Relaxed structures: Pm-3m Ca3SnO(110) on Fm-3m CdF2(110)

2 cells of Ca3SnO(110) on 3 of CdF2(110), with [1-10] along [1-1-2]; the film is strained by −3.1% and −3.1% in the plane and +1.7% along its normal. The learned potential PET-MAD placed the film on the substrate, for up to three pairs of terminations. DFT then relaxed up to 6 Å on each side of the interface, with the rest of the substrate held and the rest of the film rigid, and the same atoms of each slab alone.

The interface (42 Ca, 30 Cd, 60 F, 14 O and 14 Sn atoms), relaxed in r2SCAN+rVV10:
160
Lattice="3.8031 5.3784 0 -7.6063 5.3784 0 0 0 56" pbc="T T F"
F 0.003 1.417 6.589
F -3.805 3.964 6.582
F -0.002 3.964 6.582
F -3.8 6.795 6.589
F 0.003 6.795 6.589
F -3.805 9.342 6.582
Cd -1.9 2.69 6.779
Cd 1.903 2.69 6.779
Cd -1.9 8.069 6.779
Cd -3.804 5.378 8.429
Cd -0.001 5.378 8.429
Cd 3.802 5.378 8.429
F -5.707 4.059 8.565
F -1.903 4.059 8.565
F 1.9 4.059 8.565
F -5.705 6.697 8.561
F -1.901 6.697 8.561
F 1.902 6.697 8.561
F -0.001 1.342 10.41
Cd -1.903 2.689 10.445
Cd 1.901 2.689 10.445
F -3.805 4.034 10.41
F -0.002 4.034 10.41
F -3.804 6.721 10.41
F -0.001 6.721 10.41
Cd -1.903 8.067 10.445
F -3.805 9.412 10.41
Cd 0 0 12.311
F -1.902 1.345 12.311
F -5.705 4.034 12.311
F -1.902 4.034 12.311
F 1.902 4.034 12.311
Cd -3.803 5.378 12.311
Cd 0 5.378 12.311
F -5.705 6.723 12.311
F -1.902 6.723 12.311
F 0 1.345 14.213
Cd -1.902 2.689 14.213
Cd 1.902 2.689 14.213
F -3.803 4.034 14.213
F 0 4.034 14.213
F -3.803 6.723 14.213
F 0 6.723 14.213
Cd -1.902 8.068 14.213
F -3.803 9.412 14.213
Cd 0 0 16.114
F -1.902 1.345 16.114
F -5.705 4.034 16.114
F -1.902 4.034 16.114
F 1.902 4.034 16.114
Cd -3.803 5.378 16.114
Cd 0 5.378 16.114
F -5.705 6.723 16.114
F -1.902 6.723 16.114
F 0 1.345 18.016
Cd -1.902 2.689 18.016
Cd 1.902 2.689 18.016
F -3.803 4.034 18.016
F 0 4.034 18.016
F -3.803 6.723 18.016
F 0 6.723 18.016
Cd -1.902 8.068 18.016
F -3.803 9.412 18.016
F 1.898 4.158 19.832
Cd -3.786 5.397 19.834
F -5.668 4.076 19.906
F -1.895 4.077 19.909
Cd -7.571 5.393 19.861
Cd 0.019 5.381 19.928
F -5.896 6.857 20.017
F -1.714 6.777 20.075
F -1.841 1.392 20.193
F -3.862 6.896 21.532
Cd 2.008 3.034 21.749
F -3.769 4.065 21.773
F -3.76 9.644 21.796
Cd -1.893 2.839 21.939
F -0.04 3.962 21.873
Cd -1.923 8.14 21.869
F 0.297 6.831 22.539
F -6.247 6.857 23.161
Cd -4.286 5.605 23.299
F -5.68 4.037 23.719
F -2.559 6.965 23.751
F 2.005 4.151 23.908
F -1.178 2.277 24.436
Cd 0.704 6.075 24.568
F -2.793 4.415 24.675
Ca 0.946 2.539 25.122
Cd -3.593 9.551 25.06
F -4.929 6.411 25.361
Ca -2.612 6.305 25.827
Ca -1.992 3.237 26.443
Sn 0.16 5.861 27.242
O 0.28 1.944 27.259
Ca -5.478 5.874 27.421
O -3.487 4.723 27.471
Sn -3.616 8.689 27.622
Ca -0.828 0.712 28.792
Ca -4.388 3.232 28.89
Ca 1.042 3.31 28.873
Ca -2.539 5.872 29.086
O 2.137 4.692 30.739
O -1.61 7.349 30.735
Ca -3.547 8.753 30.672
Sn -1.633 3.307 30.805
Sn -5.438 6.033 30.767
Ca 0.289 6.01 30.78
Ca -0.684 0.642 32.424
Ca -4.488 3.332 32.424
Ca 1.217 3.332 32.424
Ca -2.586 6.021 32.424
O 0.266 1.987 34.154
Ca -1.635 3.331 34.154
O -3.537 4.676 34.154
Ca -5.438 6.021 34.154
Sn 0.266 6.021 34.154
Sn -3.537 8.71 34.154
Ca -0.684 0.642 35.883
Ca -4.488 3.332 35.883
Ca 1.217 3.332 35.883
Ca -2.586 6.021 35.883
Sn -1.635 3.331 37.612
O 2.168 4.676 37.612
Sn -5.438 6.021 37.612
Ca 0.266 6.021 37.612
O -1.635 7.365 37.612
Ca -3.537 8.71 37.612
Ca -0.684 0.642 39.342
Ca -4.488 3.332 39.342
Ca 1.217 3.332 39.342
Ca -2.586 6.021 39.342
O 0.266 1.987 41.071
Ca -1.635 3.331 41.071
O -3.537 4.676 41.071
Ca -5.438 6.021 41.071
Sn 0.266 6.021 41.071
Sn -3.537 8.71 41.071
Ca -0.684 0.642 42.801
Ca -4.488 3.332 42.801
Ca 1.217 3.332 42.801
Ca -2.586 6.021 42.801
Sn -1.652 3.309 44.496
O 2.165 4.675 44.491
Sn -5.456 5.998 44.496
Ca 0.278 6.04 44.523
O -1.638 7.364 44.491
Ca -3.525 8.729 44.523
Ca 1.175 3.274 46.131
Ca -2.629 5.963 46.131
Ca -0.709 0.608 46.398
Ca -4.512 3.297 46.398
Sn 0.238 5.984 47.894
Sn -3.565 8.673 47.894
O 0.368 2.139 47.987
O -3.435 4.828 47.987
Ca -1.709 3.231 48.097
Ca -5.512 5.92 48.097
Ca 1.42 3.627 49.367
Ca -2.383 6.316 49.367

The strained slab of Pm-3m Ca3SnO(110) alone (42 Ca, 14 O and 14 Sn atoms), relaxed in r2SCAN+rVV10:
70
Lattice="3.8031 5.3784 0 -7.6063 5.3784 0 0 0 38.4" pbc="T T F"
Ca 1.466 3.658 7.475
Ca -2.337 6.346 7.475
Ca -1.679 3.243 8.746
Ca -5.482 5.934 8.747
O 0.41 2.164 8.843
O -3.393 4.853 8.844
Sn 0.269 5.998 8.947
Sn -3.534 8.687 8.947
Ca -0.673 0.632 10.44
Ca -4.476 3.321 10.438
Ca 1.204 3.287 10.679
Ca -2.598 5.976 10.68
Sn -1.627 3.315 12.288
O 2.196 4.688 12.316
Sn -5.43 6.005 12.288
Ca 0.302 6.044 12.304
O -1.608 7.377 12.316
Ca -3.501 8.732 12.303
Ca -0.659 0.649 14.012
Ca -4.463 3.338 14.012
Ca 1.242 3.338 14.012
Ca -2.561 6.027 14.012
O 0.291 1.994 15.741
Ca -1.61 3.338 15.741
O -3.512 4.683 15.741
Ca -5.413 6.027 15.741
Sn 0.291 6.027 15.741
Sn -3.512 8.717 15.741
Ca -0.659 0.649 17.471
Ca -4.463 3.338 17.471
Ca 1.242 3.338 17.471
Ca -2.561 6.027 17.471
Sn -1.61 3.338 19.2
O 2.193 4.683 19.2
Sn -5.413 6.027 19.2
Ca 0.291 6.027 19.2
O -1.61 7.372 19.2
Ca -3.512 8.717 19.2
Ca -0.659 0.649 20.93
Ca -4.463 3.338 20.93
Ca 1.242 3.338 20.93
Ca -2.561 6.027 20.93
O 0.291 1.994 22.659
Ca -1.61 3.338 22.659
O -3.512 4.683 22.659
Ca -5.413 6.027 22.659
Sn 0.291 6.027 22.659
Sn -3.512 8.717 22.659
Ca -0.659 0.649 24.388
Ca -4.463 3.338 24.388
Ca 1.242 3.338 24.388
Ca -2.561 6.027 24.388
Sn -1.627 3.316 26.084
O 2.191 4.682 26.079
Sn -5.431 6.005 26.084
Ca 0.303 6.047 26.11
O -1.613 7.371 26.079
Ca -3.5 8.736 26.11
Ca 1.2 3.281 27.719
Ca -2.604 5.97 27.719
Ca -0.684 0.615 27.985
Ca -4.487 3.304 27.985
Sn 0.263 5.991 29.482
Sn -3.54 8.68 29.482
O 0.393 2.145 29.575
O -3.41 4.834 29.575
Ca -1.684 3.238 29.685
Ca -5.487 5.927 29.685
Ca 1.445 3.633 30.955
Ca -2.358 6.323 30.955
